Relaxed crystal structures

HgZn3S4 (P63mc), relaxed in r2SCAN+rVV10:
{"group": "P6_3mc", "cell": {"a": 7.748, "c": 6.385}, "sites": [["Hg", "2b", "1/3", "2/3", 0], ["Zn", "6c", 0.8361, 0.1639, -0.0118], ["S", "2b", "1/3", "2/3", 0.395], ["S", "6c", 0.8422, 0.1578, 0.3529]]}

SrZn4S5 (P213), relaxed in r2SCAN+rVV10:
{"group": "P2_13", "cell": {"a": 9.4}, "sites": [["Sr", "4a", 0.3974, 0.3974, 0.3974], ["Zn", "4a", 0.8207, 0.8207, 0.8207], ["Zn", "12b", 0.9704, 0.8829, 0.198], ["S", "4a", 0.0634, 0.0634, 0.0634], ["S", "4a", 0.6784, 0.6784, 0.6784], ["S", "12b", 0.1451, 0.2143, 0.4547]]}

BaZn4S5 (P213), relaxed in r2SCAN+rVV10:
{"group": "P2_13", "cell": {"a": 9.556}, "sites": [["Ba", "4a", 0.4161, 0.4161, 0.4161], ["Zn", "4a", 0.8166, 0.8166, 0.8166], ["Zn", "12b", 0.9661, 0.8845, 0.1951], ["S", "4a", 0.0605, 0.0605, 0.0605], ["S", "4a", 0.6741, 0.6741, 0.6741], ["S", "12b", 0.1604, 0.2237, 0.4545]]}

CaZn4S5 (P213), relaxed in r2SCAN+rVV10:
{"group": "P2_13", "cell": {"a": 9.279}, "sites": [["Ca", "4a", 0.3918, 0.3918, 0.3918], ["Zn", "4a", 0.8214, 0.8214, 0.8214], ["Zn", "12b", 0.9708, 0.8841, 0.1992], ["S", "4a", 0.0671, 0.0671, 0.0671], ["S", "4a", 0.6791, 0.6791, 0.6791], ["S", "12b", 0.1386, 0.2121, 0.4554]]}

NaZn3GaS5 (P213), relaxed in r2SCAN+rVV10:
{"group": "P2_13", "cell": {"a": 9.229}, "sites": [["Na", "4a", 0.3919, 0.3919, 0.3919], ["Ga", "4a", 0.8223, 0.8223, 0.8223], ["Zn", "12b", 0.9652, 0.8866, 0.1945], ["S", "4a", 0.0714, 0.0714, 0.0714], ["S", "4a", 0.6795, 0.6795, 0.6795], ["S", "12b", 0.1362, 0.2112, 0.4599]]}

AgZn4S4Cl (P213), relaxed in r2SCAN+rVV10:
{"group": "P2_13", "cell": {"a": 9.272}, "sites": [["Ag", "4a", 0.43, 0.43, 0.43], ["Zn", "4a", 0.8219, 0.8219, 0.8219], ["Zn", "12b", 0.9559, 0.8656, 0.2124], ["Cl", "4a", 0.0588, 0.0588, 0.0588], ["S", "4a", 0.6776, 0.6776, 0.6776], ["S", "12b", 0.1332, 0.2123, 0.4573]]}

CuZn4S4Cl (P213), relaxed in r2SCAN+rVV10:
{"group": "P2_13", "cell": {"a": 9.212}, "sites": [["Cu", "4a", 0.4731, 0.4731, 0.4731], ["Zn", "4a", 0.8242, 0.8242, 0.8242], ["Zn", "12b", 0.9558, 0.8625, 0.2108], ["Cl", "4a", 0.0583, 0.0583, 0.0583], ["S", "4a", 0.6798, 0.6798, 0.6798], ["S", "12b", 0.1243, 0.2034, 0.4603]]}

CuZn4S4Cl (P213), relaxed in r2SCAN:
{"group": "P2_13", "cell": {"a": 9.255}, "sites": [["Cu", "4a", 0.4745, 0.4745, 0.4745], ["Zn", "4a", 0.8244, 0.8244, 0.8244], ["Zn", "12b", 0.9559, 0.8614, 0.2108], ["Cl", "4a", 0.0562, 0.0562, 0.0562], ["S", "4a", 0.6799, 0.6799, 0.6799], ["S", "12b", 0.1247, 0.2027, 0.4602]]}

CuZn4S4Br (P213), relaxed in r2SCAN:
{"group": "P2_13", "cell": {"a": 9.318}, "sites": [["Cu", "4a", 0.4754, 0.4754, 0.4754], ["Zn", "4a", 0.8253, 0.8253, 0.8253], ["Zn", "12b", 0.9548, 0.8559, 0.2152], ["Br", "4a", 0.0621, 0.0621, 0.0621], ["S", "4a", 0.6811, 0.6811, 0.6811], ["S", "12b", 0.1237, 0.2025, 0.4598]]}

CuZn4S4F (P213), relaxed in r2SCAN:
{"group": "P2_13", "cell": {"a": 9.107}, "sites": [["Cu", "4a", 0.4732, 0.4732, 0.4732], ["Zn", "4a", 0.8214, 0.8214, 0.8214], ["Zn", "12b", 0.9587, 0.8765, 0.195], ["F", "4a", 0.0319, 0.0319, 0.0319], ["S", "4a", 0.676, 0.676, 0.676], ["S", "12b", 0.1291, 0.2021, 0.4619]]}

NaZn3GaS5 (P212121), relaxed in r2SCAN+rVV10:
{"group": "P2_12_12_1", "cell": {"a": 9.146, "b": 9.31, "c": 9.215}, "sites": [["Na", "4a", 0.397, 0.3902, 0.3885], ["Zn", "4a", 0.8229, 0.8261, 0.8228], ["Ga", "4a", 0.9661, 0.8839, 0.199], ["Zn", "4a", 0.1997, 0.9592, 0.8742], ["Zn", "4a", 0.8803, 0.2013, 0.9623], ["S", "4a", 0.0645, 0.0616, 0.0634], ["S", "4a", 0.6786, 0.6773, 0.68], ["S", "4a", 0.1327, 0.215, 0.4526], ["S", "4a", 0.4588, 0.1339, 0.2055], ["S", "4a", 0.2033, 0.4558, 0.1336]]}

NaZn3AlS5 (P212121), relaxed in r2SCAN+rVV10:
{"group": "P2_12_12_1", "cell": {"a": 9.145, "b": 9.296, "c": 9.201}, "sites": [["Na", "4a", 0.3978, 0.3909, 0.39], ["Zn", "4a", 0.8236, 0.8261, 0.8229], ["Al", "4a", 0.9672, 0.8827, 0.1998], ["Zn", "4a", 0.1999, 0.9594, 0.8752], ["Zn", "4a", 0.8795, 0.2004, 0.9622], ["S", "4a", 0.0623, 0.0594, 0.0641], ["S", "4a", 0.6779, 0.6772, 0.6804], ["S", "4a", 0.1326, 0.2168, 0.451], ["S", "4a", 0.4581, 0.134, 0.2055], ["S", "4a", 0.2021, 0.4552, 0.1365]]}
